Computed properties of CoAl4Ni2Cu (P4mm)

This crystal was derived from CoPt4Ni2Cu (P4mm; itself a constructed crystal) by replacing Pt by Al.

The geometry is from PBEsol (420 eV cutoff) under symmetry constraints. Values from the hybrid HSE06 and the machine-learned potential PET-OMat-S follow a separate relaxation.

Computing times, on virtual CPUs of a shared AMD EPYC server
Method | k-points | One run
PBEsol | 13×13×3 | 80 s on 1 CPU
r2SCAN | 13×13×3 | 74 s on 1 CPU
HSE06 | 11×11×3 | 61 s on 8 CPUs
PET-OMat-S | n/a | under 1 s on 1 CPU
PBEsol+DMFT (w2dynamics) | 12×12×4 | not given
One run is the wall time to compute the 8-atom cell from scratch, at fixed geometry with those k-points, plus any analysis of its bands, orbitals and charges, which differs between methods. DMFT's k-points and times are for primitive cells, which can have fewer atoms, and one run covers its bands and all the iterations of its loop.

The cell's proportions changed by 33% as it relaxed. HSE06 tends to make a metal's bands too wide and its moments too large, so a GGA is often nearer to measurement. The density of states is a broadened average over interpolated bands, and can be 20% or more from the value at the Fermi level itself. Bulk CoAl4Ni2Cu was computed with parallel spins. At its relaxed geometry under PBEsol, one antiparallel start ends within 15 meV per magnetic atom, so the true order is left open.

The crystal is tetragonal (P4mm). Its primitive cell in extended XYZ format, in Å:
8
Lattice="2.8756 0 0 0 2.8756 0 0 0 11.5025" pbc="T T T"
Co 0 0 0.029
Ni 0 0 2.851
Ni 0 0 5.683
Cu 0 0 8.639
Al 1.438 1.438 1.423
Al 1.438 1.438 4.264
Al 1.438 1.438 7.089
Al 1.438 1.438 10.179

Property | Method and value
Formation energy (eV/atom) | PBEsol gives −0.551, HSE06 gives −0.569, PET-OMat-S gives −0.536
Spin moment per atom (μB) | PBEsol gives 0.06, HSE06 gives 0.13
Volume per atom (Å³) | PBEsol gives 11.89, HSE06 gives 12.11, PET-OMat-S gives 12.22
Bulk modulus (GPa) | PBEsol gives 164, PET-OMat-S gives 148
Density of states at E_F (states/eV per atom) | PBEsol gives 0.36, HSE06 gives 0.24
Shear modulus (GPa) | PBEsol gives 78, PET-OMat-S gives 70

It has no band gap in PBEsol. It has none in HSE06 either. Dynamical mean-field theory (PBEsol+DMFT in w2dynamics; U = 7.3 eV and J = 0.88 eV on Co d; U = 8.5 eV and J = 0.93 eV on Ni d) describes the paramagnet at 600 K. Such results depend on U and J. The paramagnet is a Fermi liquid. It has a mass enhancement of 1.4 and no large unscreened d moment.

At 0 K, PBEsol finds no imaginary vibration at the zone centre.